Relaxed structures: Pnma GeSe(100) on Cmce P(010)

5 cells of GeSe(100) on 6 of P(010), with [001] along [001]; the film is strained by +4.2% and −1.9% in the plane and +0.0% along its normal. The learned potential PET-MAD placed the film on the substrate, for up to three pairs of terminations. DFT then relaxed up to 6 Å on each side of the interface, with the rest of the substrate held and the rest of the film rigid, and the same atoms of each slab alone.

The interface (50 Ge, 120 P and 50 Se atoms), relaxed in r2SCAN+rVV10:
220
Lattice="0 4.4837 0 -19.7228 0 0 0 0 64.8" pbc="T T F"
P -16.444 0.436 6.791
P -13.157 0.436 6.791
P -9.87 0.436 6.791
P -6.582 0.436 6.791
P -3.295 0.436 6.791
P -0.008 0.436 6.791
P -18.087 1.893 6.798
P -14.8 1.893 6.798
P -11.513 1.893 6.798
P -8.226 1.893 6.798
P -4.939 1.893 6.798
P -1.651 1.893 6.798
P -18.087 2.674 8.888
P -14.8 2.674 8.888
P -11.512 2.674 8.888
P -8.225 2.674 8.888
P -4.938 2.674 8.888
P -1.651 2.674 8.888
P -16.445 4.137 8.883
P -13.158 4.137 8.883
P -9.87 4.137 8.883
P -6.583 4.137 8.883
P -3.296 4.137 8.883
P -0.009 4.137 8.883
P -18.079 0.387 12.104
P -14.792 0.387 12.104
P -11.505 0.387 12.104
P -8.218 0.387 12.104
P -4.931 0.387 12.104
P -1.644 0.387 12.104
P -16.436 1.855 12.104
P -13.149 1.855 12.104
P -9.861 1.855 12.104
P -6.574 1.855 12.104
P -3.287 1.855 12.104
P 0 1.855 12.104
P -16.436 2.629 14.214
P -13.149 2.629 14.214
P -9.861 2.629 14.214
P -6.574 2.629 14.214
P -3.287 2.629 14.214
P 0 2.629 14.214
P -18.079 4.097 14.214
P -14.792 4.097 14.214
P -11.505 4.097 14.214
P -8.218 4.097 14.214
P -4.931 4.097 14.214
P -1.644 4.097 14.214
P -16.436 0.387 17.433
P -13.149 0.387 17.433
P -9.861 0.387 17.433
P -6.574 0.387 17.433
P -3.287 0.387 17.433
P 0 0.387 17.433
P -18.079 1.855 17.433
P -14.792 1.855 17.433
P -11.505 1.855 17.433
P -8.218 1.855 17.433
P -4.931 1.855 17.433
P -1.644 1.855 17.433
P -18.079 2.629 19.544
P -14.792 2.629 19.544
P -11.505 2.629 19.544
P -8.218 2.629 19.544
P -4.931 2.629 19.544
P -1.644 2.629 19.544
P -16.436 4.097 19.544
P -13.149 4.097 19.544
P -9.861 4.097 19.544
P -6.574 4.097 19.544
P -3.287 4.097 19.544
P 0 4.097 19.544
P -18.079 0.387 22.763
P -14.792 0.387 22.763
P -11.505 0.387 22.763
P -8.218 0.387 22.763
P -4.931 0.387 22.763
P -1.644 0.387 22.763
P -16.436 1.855 22.763
P -13.149 1.855 22.763
P -9.861 1.855 22.763
P -6.574 1.855 22.763
P -3.287 1.855 22.763
P 0 1.855 22.763
P -16.436 2.629 24.874
P -13.149 2.629 24.874
P -9.861 2.629 24.874
P -6.574 2.629 24.874
P -3.287 2.629 24.874
P 0 2.629 24.874
P -18.079 4.097 24.874
P -14.792 4.097 24.874
P -11.505 4.097 24.874
P -8.218 4.097 24.874
P -4.931 4.097 24.874
P -1.644 4.097 24.874
P -3.287 0.344 28.044
P -4.927 1.821 28.03
P -1.642 1.816 28.029
P -19.714 0.352 28.062
P -16.426 0.38 28.114
P -13.142 0.395 28.145
P -9.863 0.384 28.12
P -6.577 0.358 28.068
P -18.08 1.839 28.078
P -8.21 1.845 28.089
P -14.79 1.862 28.145
P -11.498 1.867 28.146
P -4.92 2.58 30.149
P -1.648 2.575 30.148
P -18.097 2.613 30.194
P -8.192 2.616 30.206
P -3.282 4.05 30.163
P -16.463 4.104 30.235
P -9.826 4.108 30.24
P -6.542 4.074 30.188
P -0.026 4.068 30.183
P -14.802 2.649 30.259
P -11.489 2.652 30.261
P -13.147 4.12 30.265
Ge -19.097 1.131 33.395
Ge -15.155 1.103 33.384
Ge -11.229 1.099 33.383
Ge -7.292 1.123 33.393
Ge -3.333 1.144 33.4
Se -17.118 2.808 33.596
Se -13.19 2.789 33.603
Se -9.265 2.802 33.6
Se -5.316 2.832 33.593
Se -1.35 2.836 33.592
Se -19.096 0.582 35.864
Se -15.154 0.569 35.864
Se -11.224 0.569 35.865
Se -7.286 0.581 35.865
Se -3.33 0.591 35.865
Ge -17.119 3.38 36.079
Ge -13.185 3.37 36.087
Ge -9.254 3.379 36.082
Ge -5.306 3.396 36.073
Ge -1.347 3.397 36.073
Ge -19.152 2.387 38.83
Ge -15.208 2.387 38.83
Ge -11.263 2.387 38.83
Ge -7.319 2.387 38.83
Ge -3.374 2.387 38.83
Se -17.18 0.709 39.075
Se -13.235 0.709 39.075
Se -9.29 0.709 39.075
Se -5.346 0.709 39.075
Se -1.401 0.709 39.075
Se -19.152 2.952 41.31
Se -15.207 2.952 41.31
Se -11.263 2.952 41.31
Se -7.318 2.952 41.31
Se -3.374 2.952 41.31
Ge -17.18 0.145 41.556
Ge -13.236 0.145 41.556
Ge -9.291 0.145 41.556
Ge -5.347 0.145 41.556
Ge -1.402 0.145 41.556
Ge -19.153 1.166 44.281
Ge -15.209 1.166 44.281
Ge -11.264 1.166 44.281
Ge -7.319 1.166 44.281
Ge -3.375 1.166 44.281
Se -17.181 2.844 44.527
Se -13.236 2.844 44.527
Se -9.292 2.844 44.527
Se -5.347 2.844 44.527
Se -1.403 2.844 44.527
Se -19.152 0.602 46.762
Se -15.208 0.602 46.762
Se -11.263 0.602 46.762
Se -7.319 0.602 46.762
Se -3.374 0.602 46.762
Ge -17.18 3.408 47.008
Ge -13.236 3.408 47.008
Ge -9.291 3.408 47.008
Ge -5.346 3.408 47.008
Ge -1.402 3.408 47.008
Ge -19.152 2.387 49.733
Ge -15.208 2.387 49.733
Ge -11.263 2.387 49.733
Ge -7.319 2.387 49.733
Ge -3.374 2.387 49.733
Se -17.18 0.709 49.978
Se -13.235 0.709 49.978
Se -9.29 0.709 49.978
Se -5.346 0.709 49.978
Se -1.401 0.709 49.978
Se -19.152 2.952 52.212
Se -15.207 2.952 52.212
Se -11.263 2.952 52.212
Se -7.318 2.952 52.212
Se -3.374 2.952 52.212
Ge -17.18 0.145 52.459
Ge -13.236 0.145 52.459
Ge -9.291 0.145 52.459
Ge -5.347 0.145 52.459
Ge -1.402 0.145 52.459
Ge -19.16 1.195 55.315
Ge -15.216 1.195 55.315
Ge -11.271 1.195 55.315
Ge -7.327 1.195 55.315
Ge -3.382 1.195 55.315
Se -17.187 2.881 55.5
Se -13.243 2.881 55.5
Se -9.298 2.881 55.5
Se -5.353 2.881 55.5
Se -1.409 2.881 55.5
Se -19.16 0.633 57.78
Se -15.216 0.633 57.78
Se -11.271 0.633 57.78
Se -7.327 0.633 57.78
Se -3.382 0.633 57.78
Ge -17.191 3.418 57.961
Ge -13.246 3.418 57.961
Ge -9.302 3.418 57.961
Ge -5.357 3.418 57.961
Ge -1.413 3.418 57.961

The strained slab of Pnma GeSe(100) alone (50 Ge and 50 Se atoms), relaxed in r2SCAN+rVV10:
100
Lattice="0 4.4837 0 -19.7228 0 0 0 0 38.4" pbc="T T F"
Ge -19.103 1.121 6.922
Ge -15.16 1.121 6.922
Ge -11.214 1.122 6.922
Ge -7.269 1.123 6.922
Ge -3.325 1.122 6.92
Se -17.131 2.811 7.092
Se -13.188 2.811 7.093
Se -9.242 2.811 7.092
Se -5.297 2.812 7.091
Se -1.353 2.811 7.092
Se -19.104 0.575 9.379
Se -15.16 0.574 9.379
Se -11.216 0.573 9.379
Se -7.271 0.574 9.379
Se -3.326 0.574 9.377
Ge -17.132 3.369 9.566
Ge -13.188 3.368 9.568
Ge -9.243 3.369 9.566
Ge -5.298 3.369 9.565
Ge -1.353 3.37 9.566
Ge -19.126 2.341 12.386
Ge -15.182 2.341 12.386
Ge -11.237 2.341 12.386
Ge -7.293 2.341 12.386
Ge -3.348 2.341 12.386
Se -17.153 0.663 12.631
Se -13.209 0.663 12.631
Se -9.264 0.663 12.631
Se -5.319 0.663 12.631
Se -1.375 0.663 12.631
Se -19.125 2.906 14.866
Se -15.181 2.906 14.866
Se -11.236 2.906 14.866
Se -7.292 2.906 14.866
Se -3.347 2.906 14.866
Ge -17.154 0.1 15.113
Ge -13.209 0.1 15.113
Ge -9.265 0.1 15.113
Ge -5.32 0.1 15.113
Ge -1.376 0.1 15.113
Ge -19.127 1.12 17.837
Ge -15.182 1.12 17.837
Ge -11.238 1.12 17.837
Ge -7.293 1.12 17.837
Ge -3.349 1.12 17.837
Se -17.155 2.798 18.084
Se -13.21 2.798 18.084
Se -9.265 2.798 18.084
Se -5.321 2.798 18.084
Se -1.376 2.798 18.084
Se -19.126 0.556 20.319
Se -15.181 0.556 20.319
Se -11.237 0.556 20.319
Se -7.292 0.556 20.319
Se -3.348 0.556 20.319
Ge -17.154 3.362 20.565
Ge -13.209 3.362 20.565
Ge -9.265 3.362 20.565
Ge -5.32 3.362 20.565
Ge -1.376 3.362 20.565
Ge -19.126 2.341 23.289
Ge -15.182 2.341 23.289
Ge -11.237 2.341 23.289
Ge -7.293 2.341 23.289
Ge -3.348 2.341 23.289
Se -17.153 0.663 23.534
Se -13.209 0.663 23.534
Se -9.264 0.663 23.534
Se -5.319 0.663 23.534
Se -1.375 0.663 23.534
Se -19.125 2.906 25.769
Se -15.181 2.906 25.769
Se -11.236 2.906 25.769
Se -7.292 2.906 25.769
Se -3.347 2.906 25.769
Ge -17.154 0.1 26.015
Ge -13.209 0.1 26.015
Ge -9.265 0.1 26.015
Ge -5.32 0.1 26.015
Ge -1.376 0.1 26.015
Ge -19.134 1.149 28.871
Ge -15.19 1.149 28.871
Ge -11.245 1.149 28.871
Ge -7.3 1.149 28.871
Ge -3.356 1.149 28.871
Se -17.161 2.836 29.057
Se -13.216 2.836 29.057
Se -9.272 2.836 29.057
Se -5.327 2.836 29.057
Se -1.383 2.836 29.057
Se -19.134 0.587 31.336
Se -15.19 0.587 31.336
Se -11.245 0.587 31.336
Se -7.3 0.587 31.336
Se -3.356 0.587 31.336
Ge -17.165 3.372 31.517
Ge -13.22 3.372 31.517
Ge -9.275 3.372 31.517
Ge -5.331 3.372 31.517
Ge -1.386 3.372 31.517
